Relaxed structures from a DFT study of HfCp2Cl2 adsorbed on bare Co(0001)

They can include metastable forms and reference structures, such as a clean host or a free molecule. Learned potentials proposed many of the starting structures, and made any amorphous part.

A slab (C10Cl2Co64H10Hf, net moment 116 μB), relaxed in r2SCAN+rVV10 with the first 32 atoms held:
87
Lattice="9.8533 0 0 -4.9267 8.5332 0 0 0 27" pbc="T T F"
Co 0 1.422 5
Co 2.463 1.422 5
Co 4.927 1.422 5
Co 7.39 1.422 5
Co -1.232 3.555 5
Co 1.232 3.555 5
Co 3.695 3.555 5
Co 6.158 3.555 5
Co -2.463 5.689 5
Co 0 5.689 5
Co 2.463 5.689 5
Co 4.927 5.689 5
Co -3.695 7.822 5
Co -1.232 7.822 5
Co 1.232 7.822 5
Co 3.695 7.822 5
Co 1.232 0.711 7.001
Co 3.695 0.711 7.001
Co 6.158 0.711 7.001
Co 8.622 0.711 7.001
Co 0 2.844 7.001
Co 2.463 2.844 7.001
Co 4.927 2.844 7.001
Co 7.39 2.844 7.001
Co -1.232 4.978 7.001
Co 1.232 4.978 7.001
Co 3.695 4.978 7.001
Co 6.158 4.978 7.001
Co -2.463 7.111 7.001
Co 0 7.111 7.001
Co 2.463 7.111 7.001
Co 4.927 7.111 7.001
Co 7.352 1.446 9.033
Co -0.037 1.455 9.048
Co 6.109 3.575 9.047
Co 4.883 5.708 9.041
Co -3.725 7.846 9.037
Co 3.659 7.846 9.041
Co 2.427 1.46 9.08
Co 4.888 1.457 9.083
Co -1.259 3.591 9.065
Co 1.206 3.584 9.093
Co 3.658 3.577 9.114
Co -2.486 5.709 9.056
Co -0.04 5.711 9.117
Co 2.41 5.701 9.072
Co 1.184 7.841 9.051
Co -1.258 7.854 9.069
Co 7.348 2.864 10.947
Co 6.128 4.997 10.948
Co 1.178 0.714 10.952
Co 3.653 0.729 11.006
Co 6.153 0.721 10.959
Co 8.582 0.73 10.955
Co -0.025 2.841 10.995
Co 3.664 5.043 10.993
Co -2.509 7.139 10.966
Co 4.903 7.135 10.954
Co -0.019 7.162 11.034
Co 2.447 7.151 10.95
Co 2.428 2.87 11.114
Co 4.913 2.865 11.057
Co -1.299 4.977 11.054
Co 1.238 4.973 11.113
Cl -0.039 5.678 13.042
Cl 3.641 2.232 13.083
H -0.93 2.391 13.125
H 4.509 5.595 13.111
H 1.182 0.826 13.631
H 2.36 7.093 13.666
Hf 1.813 3.955 13.918
C -0.264 2.472 13.979
C 3.855 5.483 13.973
C 0.831 1.633 14.259
C 2.742 6.288 14.28
C -0.387 3.405 15.042
C 4.023 4.543 15.021
H 4.799 3.796 15.078
H -1.14 4.173 15.122
C 1.408 2.055 15.481
C 2.196 5.834 15.504
H 2.273 1.617 15.957
C 0.625 3.129 15.978
C 3.016 4.774 15.974
H 1.329 6.243 16.001
H 0.773 3.651 16.909
H 2.897 4.233 16.898

A slab (C10Cl2Co64H10Hf, net moment 115.5 μB), relaxed in r2SCAN+rVV10 with the first 32 atoms held:
87
Lattice="9.8533 0 0 -4.9267 8.5332 0 0 0 27" pbc="T T F"
Co 0 1.422 5
Co 2.463 1.422 5
Co 4.927 1.422 5
Co 7.39 1.422 5
Co -1.232 3.555 5
Co 1.232 3.555 5
Co 3.695 3.555 5
Co 6.158 3.555 5
Co -2.463 5.689 5
Co 0 5.689 5
Co 2.463 5.689 5
Co 4.927 5.689 5
Co -3.695 7.822 5
Co -1.232 7.822 5
Co 1.232 7.822 5
Co 3.695 7.822 5
Co 1.232 0.711 7.001
Co 3.695 0.711 7.001
Co 6.158 0.711 7.001
Co 8.622 0.711 7.001
Co 0 2.844 7.001
Co 2.463 2.844 7.001
Co 4.927 2.844 7.001
Co 7.39 2.844 7.001
Co -1.232 4.978 7.001
Co 1.232 4.978 7.001
Co 3.695 4.978 7.001
Co 6.158 4.978 7.001
Co -2.463 7.111 7.001
Co 0 7.111 7.001
Co 2.463 7.111 7.001
Co 4.927 7.111 7.001
Co 7.359 1.44 9.046
Co -1.268 3.575 9.041
Co -2.514 5.71 9.037
Co -0.045 5.71 9.039
Co 2.431 5.706 9.049
Co 1.188 7.845 9.032
Co -1.276 7.855 9.048
Co -0.044 1.442 9.109
Co 2.412 1.448 9.096
Co 4.873 1.456 9.069
Co 1.206 3.566 9.069
Co 3.657 3.578 9.114
Co 6.101 3.575 9.056
Co 4.874 5.721 9.069
Co -3.738 7.856 9.078
Co 3.652 7.856 9.081
Co 6.133 0.73 10.945
Co 7.354 2.862 10.945
Co 1.18 5.013 10.948
Co -2.479 7.111 10.948
Co -0.027 7.124 10.949
Co 3.653 0.704 11.005
Co -0.034 2.906 10.987
Co -1.276 4.998 10.956
Co 3.643 5.03 11.034
Co 6.137 5.005 10.964
Co 2.4 7.12 10.956
Co 4.902 7.128 11.011
Co 1.2 0.738 11.107
Co 8.57 0.73 11.054
Co 2.39 2.839 11.108
Co 4.927 2.845 11.053
H 4.504 0.104 13.041
Cl 3.68 3.578 13.029
Cl -0.009 0.097 13.077
H -0.926 3.33 13.165
H 1.174 4.936 13.579
H -2.577 7.201 13.729
C 3.876 0.267 13.914
Hf 1.849 1.824 13.894
C -0.239 3.28 14.006
C 0.853 4.136 14.233
C -2.16 8.022 14.297
C 4.1 1.241 14.92
H 4.889 1.975 14.918
C -0.318 2.368 15.091
H 8.796 1.593 15.211
C 1.475 3.745 15.444
C -2.647 8.526 15.525
C 3.13 1.059 15.921
H 2.348 4.204 15.884
C 0.719 2.675 15.989
H -3.498 8.149 16.072
H 3.057 1.634 16.83
H 0.906 2.172 16.923

A slab (C10Cl2Co64H10Hf, net moment 115.8 μB), relaxed in r2SCAN+rVV10 with the first 32 atoms held:
87
Lattice="9.8533 0 0 -4.9267 8.5332 0 0 0 27" pbc="T T F"
Co 0 1.422 5
Co 2.463 1.422 5
Co 4.927 1.422 5
Co 7.39 1.422 5
Co -1.232 3.555 5
Co 1.232 3.555 5
Co 3.695 3.555 5
Co 6.158 3.555 5
Co -2.463 5.689 5
Co 0 5.689 5
Co 2.463 5.689 5
Co 4.927 5.689 5
Co -3.695 7.822 5
Co -1.232 7.822 5
Co 1.232 7.822 5
Co 3.695 7.822 5
Co 1.232 0.711 7.001
Co 3.695 0.711 7.001
Co 6.158 0.711 7.001
Co 8.622 0.711 7.001
Co 0 2.844 7.001
Co 2.463 2.844 7.001
Co 4.927 2.844 7.001
Co 7.39 2.844 7.001
Co -1.232 4.978 7.001
Co 1.232 4.978 7.001
Co 3.695 4.978 7.001
Co 6.158 4.978 7.001
Co -2.463 7.111 7.001
Co 0 7.111 7.001
Co 2.463 7.111 7.001
Co 4.927 7.111 7.001
Co -1.27 3.574 9.043
Co 6.11 3.572 9.04
Co -2.509 5.71 9.042
Co -0.043 5.711 9.035
Co 4.881 5.718 9.037
Co -0.041 1.429 9.089
Co 2.422 1.447 9.121
Co 4.886 1.432 9.07
Co 7.359 1.437 9.078
Co 1.196 3.565 9.06
Co 3.642 3.568 9.062
Co 2.422 5.722 9.053
Co 1.197 7.837 9.079
Co 3.645 7.849 9.112
Co -3.738 7.867 9.07
Co -1.276 7.856 9.054
Co 3.678 0.704 11.039
Co 6.125 0.738 10.993
Co -0.06 2.867 10.976
Co 4.903 2.873 10.969
Co 7.35 2.888 10.95
Co -1.26 5.002 10.954
Co 1.196 5 10.955
Co 3.661 4.999 10.957
Co 6.117 4.992 10.956
Co -2.494 7.108 10.95
Co -0.057 7.114 10.961
Co 4.924 7.112 10.975
Co 1.151 0.709 11.122
Co 8.591 0.732 11.125
Co 2.421 2.905 11.059
Co 2.419 7.114 11.06
Cl 2.427 1.476 13.053
Cl 2.596 8.49 13.132
H -1.745 3.354 13.23
H -2.969 6.684 13.229
H 4.297 6.147 13.588
H 0.845 3.786 13.663
Hf 0.044 0.708 13.97
C -1.175 2.974 14.069
C -3.577 7.028 14.057
C 0.187 3.222 14.311
C 4.92 6.721 14.261
C 8.175 2.187 15.134
C -3.131 7.816 15.146
H 7.159 1.839 15.234
H -2.132 8.203 15.276
C 0.544 2.574 15.52
C 4.513 7.325 15.48
H 3.525 7.272 15.913
C -0.629 1.97 16.044
H 1.522 2.579 15.977
C -4.206 7.961 16.041
H -0.718 1.442 16.977
H -4.16 8.473 16.987

A slab (C10Cl2Co64H10Hf, net moment 115.4 μB), relaxed in r2SCAN+rVV10 with the first 32 atoms held:
87
Lattice="9.8533 0 0 -4.9267 8.5332 0 0 0 27" pbc="T T F"
Co 0 1.422 5
Co 2.463 1.422 5
Co 4.927 1.422 5
Co 7.39 1.422 5
Co -1.232 3.555 5
Co 1.232 3.555 5
Co 3.695 3.555 5
Co 6.158 3.555 5
Co -2.463 5.689 5
Co 0 5.689 5
Co 2.463 5.689 5
Co 4.927 5.689 5
Co -3.695 7.822 5
Co -1.232 7.822 5
Co 1.232 7.822 5
Co 3.695 7.822 5
Co 1.232 0.711 7.001
Co 3.695 0.711 7.001
Co 6.158 0.711 7.001
Co 8.622 0.711 7.001
Co 0 2.844 7.001
Co 2.463 2.844 7.001
Co 4.927 2.844 7.001
Co 7.39 2.844 7.001
Co -1.232 4.978 7.001
Co 1.232 4.978 7.001
Co 3.695 4.978 7.001
Co 6.158 4.978 7.001
Co -2.463 7.111 7.001
Co 0 7.111 7.001
Co 2.463 7.111 7.001
Co 4.927 7.111 7.001
Co 7.356 1.441 9.024
Co -1.255 3.574 9.035
Co 6.125 3.587 9.041
Co -0.039 5.723 9.036
Co 2.437 5.703 9.047
Co 1.19 7.832 9.047
Co 3.678 7.841 9.047
Co -0.047 1.448 9.085
Co 2.458 1.433 9.081
Co 4.88 1.434 9.052
Co 1.183 3.564 9.073
Co 3.645 3.584 9.059
Co -2.517 5.735 9.088
Co 4.889 5.69 9.088
Co -3.721 7.84 9.092
Co -1.275 7.836 9.118
Co 6.164 0.757 10.923
Co 4.895 2.852 10.942
Co 7.364 2.859 10.942
Co -1.27 4.967 10.92
Co 1.202 5.012 10.93
Co 1.201 0.747 10.992
Co 8.565 0.704 11.02
Co 2.439 2.854 11.002
Co 3.628 4.991 11.028
Co 6.146 4.973 11.032
Co 0.006 7.114 11.024
Co 2.436 7.15 10.953
Co 4.895 7.143 11.029
Co 3.712 0.725 11.081
Co -0.056 2.851 11.087
Co -2.485 7.149 11.165
H 0.017 7.039 12.791
C -0.953 7.631 12.869
Cl 4.802 5.773 13.046
Cl 1.137 2.303 13.06
Hf -4.883 8.47 13.329
H -2.168 5.827 13.355
C -2.102 6.907 13.352
H 4.768 1.113 13.527
H 7.1 1.379 13.545
C 3.994 0.361 13.597
H 2.173 7.256 13.992
C 7.746 0.846 14.227
C -2.777 7.724 14.331
C 2.938 0.38 14.483
C 2.817 7.982 14.468
C 8.754 1.424 15.029
H -0.844 2.471 15.056
H 2.724 1.185 15.174
H -3.299 7.26 15.164
C 3.824 7.706 15.424
C 9.381 0.391 15.764
H 4.081 6.727 15.802
H 0.346 0.512 16.459

A slab (C10Cl2Co64H10Hf, net moment 103.7 μB), relaxed in rev-vdW-DF2 with the first 32 atoms held:
87
Lattice="9.8918 0 0 -4.9459 8.5665 0 0 0 27.1053" pbc="T T F"
Co 0 1.428 5.019
Co 2.473 1.428 5.019
Co 4.946 1.428 5.019
Co 7.419 1.428 5.019
Co -1.237 3.569 5.019
Co 1.237 3.569 5.019
Co 3.709 3.569 5.019
Co 6.182 3.569 5.019
Co -2.473 5.711 5.019
Co 0 5.711 5.019
Co 2.473 5.711 5.019
Co 4.946 5.711 5.019
Co -3.709 7.853 5.019
Co -1.237 7.853 5.019
Co 1.237 7.853 5.019
Co 3.709 7.853 5.019
Co 1.237 0.714 7.028
Co 3.709 0.714 7.028
Co 6.182 0.714 7.028
Co 8.656 0.714 7.028
Co 0 2.855 7.028
Co 2.473 2.855 7.028
Co 4.946 2.855 7.028
Co 7.419 2.855 7.028
Co -1.237 4.997 7.028
Co 1.237 4.997 7.028
Co 3.709 4.997 7.028
Co 6.182 4.997 7.028
Co -2.473 7.139 7.028
Co 0 7.139 7.028
Co 2.473 7.139 7.028
Co 4.946 7.139 7.028
Co 7.425 1.425 9.044
Co -3.698 7.847 9.048
Co 3.717 7.847 9.045
Co 0.007 1.432 9.052
Co 2.484 1.432 9.073
Co 4.951 1.43 9.077
Co -1.224 3.575 9.071
Co 1.256 3.569 9.112
Co 3.715 3.561 9.097
Co 6.182 3.56 9.062
Co -2.458 5.702 9.066
Co 0.007 5.704 9.088
Co 2.467 5.692 9.076
Co 4.95 5.704 9.053
Co 1.235 7.846 9.057
Co -1.222 7.855 9.079
Co 1.222 0.692 10.971
Co 3.703 0.697 11.022
Co 6.21 0.706 10.987
Co 8.651 0.699 10.975
Co 0.004 2.823 11.023
Co 7.419 2.844 10.98
Co 4.977 2.862 11.049
Co -1.263 4.985 11.049
Co 3.711 5.024 11.009
Co 6.186 4.999 10.983
Co -2.497 7.142 10.993
Co 4.955 7.144 10.983
Co 0.017 7.156 11.028
Co 2.495 7.153 10.972
Co 2.463 2.865 11.095
Co 1.256 4.981 11.106
Cl -0.012 5.691 13.04
H -0.847 2.207 13.055
Cl 3.685 2.224 13.058
H 4.605 5.488 13.157
H 2.488 7.087 13.593
H 1.328 0.773 13.732
C -0.206 2.379 13.928
Hf 1.822 3.948 13.896
C 3.912 5.42 14.002
C 2.813 6.274 14.243
C 0.913 1.601 14.306
C -0.427 3.357 14.938
H -1.227 4.092 14.943
C 3.999 4.495 15.081
H 4.75 3.719 15.194
C 1.407 2.109 15.534
C 2.197 5.87 15.458
C 0.553 3.178 15.937
H 1.321 6.327 15.911
C 2.961 4.793 15.991
H 2.266 1.728 16.083
H 0.626 3.753 16.855
H 2.786 4.284 16.933

A slab (C10Cl2Co64H10Hf, net moment 105.8 μB), relaxed in vdW-DF2 with the first 32 atoms held:
87
Lattice="10.2031 0 0 -5.1016 8.8362 0 0 0 27.9585" pbc="T T F"
Co 0 1.472 5.178
Co 2.55 1.472 5.178
Co 5.102 1.472 5.178
Co 7.652 1.472 5.178
Co -1.276 3.681 5.178
Co 1.276 3.681 5.178
Co 3.826 3.681 5.178
Co 6.377 3.681 5.178
Co -2.55 5.891 5.178
Co 0 5.891 5.178
Co 2.55 5.891 5.178
Co 5.102 5.891 5.178
Co -3.826 8.1 5.178
Co -1.276 8.1 5.178
Co 1.276 8.1 5.178
Co 3.826 8.1 5.178
Co 1.276 0.736 7.249
Co 3.826 0.736 7.249
Co 6.377 0.736 7.249
Co 8.928 0.736 7.249
Co 0 2.945 7.249
Co 2.55 2.945 7.249
Co 5.102 2.945 7.249
Co 7.652 2.945 7.249
Co -1.276 5.155 7.249
Co 1.276 5.155 7.249
Co 3.826 5.155 7.249
Co 6.377 5.155 7.249
Co -2.55 7.363 7.249
Co 0 7.363 7.249
Co 2.55 7.363 7.249
Co 5.102 7.363 7.249
Co 0.012 1.465 9.356
Co 2.562 1.47 9.362
Co 5.116 1.465 9.354
Co 7.666 1.466 9.359
Co -1.263 3.674 9.356
Co 1.295 3.678 9.375
Co 3.835 3.671 9.362
Co 6.391 3.675 9.359
Co -2.538 5.883 9.36
Co 0.015 5.88 9.361
Co 2.559 5.881 9.362
Co 5.116 5.884 9.355
Co -3.813 8.092 9.36
Co -1.265 8.091 9.353
Co 1.289 8.094 9.354
Co 3.84 8.092 9.359
Co 3.842 0.721 11.345
Co -0.004 2.932 11.348
Co 3.847 5.156 11.345
Co 0.004 7.369 11.345
Co 1.277 0.721 11.353
Co 6.391 0.733 11.36
Co 8.937 0.731 11.366
Co 2.566 2.932 11.384
Co 5.124 2.942 11.354
Co 7.662 2.939 11.365
Co -1.279 5.147 11.354
Co 6.384 5.15 11.366
Co 1.28 5.16 11.382
Co -2.545 7.356 11.361
Co 2.569 7.368 11.353
Co 5.111 7.356 11.366
Cl 2.766 2.42 14.366
Cl 0.848 5.628 14.365
H 4.399 5.683 14.632
H 0.077 1.438 15.403
H -1.293 3.736 15.413
C 4.087 5.449 15.64
Hf 1.896 4.079 15.947
H 5.074 3.486 16.023
C 0.11 2.188 16.177
C -0.614 3.402 16.182
H 2.783 7.179 16.172
C 4.444 4.286 16.378
C 3.231 6.241 16.457
C 0.939 2.158 17.341
C -0.241 4.139 17.349
H 1.61 1.36 17.619
C 3.781 4.334 17.634
H -0.624 5.106 17.636
C 3.028 5.554 17.684
C 0.697 3.352 18.079
H 3.858 3.601 18.422
H 2.436 5.903 18.516
H 1.146 3.615 19.023

The free adsorbate (C10Cl2H10Hf), relaxed in rev-vdW-DF2:
23
C10Cl2H10Hf
Hf -0.258 0.57 0.278
C 0.856 -1.404 1.306
C 0.354 -0.658 2.403
C -1.057 -0.665 2.332
C -1.437 -1.448 1.206
C -0.259 -1.91 0.577
H 1.905 -1.582 1.083
H 0.952 -0.124 3.135
H -1.735 -0.137 2.997
H -2.455 -1.628 0.872
H -0.212 -2.539 -0.308
C 1.585 1.106 -1.346
C 1.17 -0.218 -1.617
C -0.17 -0.168 -2.099
C -0.559 1.195 -2.157
C 0.511 1.981 -1.676
H 2.543 1.405 -0.93
H 1.766 -1.115 -1.478
H -0.778 -1.019 -2.398
H -1.534 1.564 -2.46
H 0.505 3.058 -1.54
Cl -2.504 1.427 0.275
Cl 0.813 2.309 1.542

The free adsorbate (C10Cl2H10Hf), relaxed in vdW-DF2:
23
C10Cl2H10Hf
Hf -0.268 0.599 0.293
C 0.841 -1.448 1.346
C 0.347 -0.704 2.454
C -1.069 -0.701 2.39
C -1.461 -1.476 1.258
C -0.285 -1.943 0.617
H 1.879 -1.639 1.124
H 0.948 -0.189 3.185
H -1.734 -0.187 3.064
H -2.474 -1.656 0.937
H -0.248 -2.57 -0.26
C 1.603 1.149 -1.399
C 1.2 -0.186 -1.659
C -0.144 -0.153 -2.147
C -0.547 1.21 -2.217
C 0.518 2.012 -1.739
H 2.554 1.459 -0.998
H 1.803 -1.068 -1.52
H -0.734 -1.005 -2.449
H -1.514 1.565 -2.53
H 0.505 3.084 -1.625
Cl -2.541 1.487 0.292
Cl 0.822 2.358 1.584
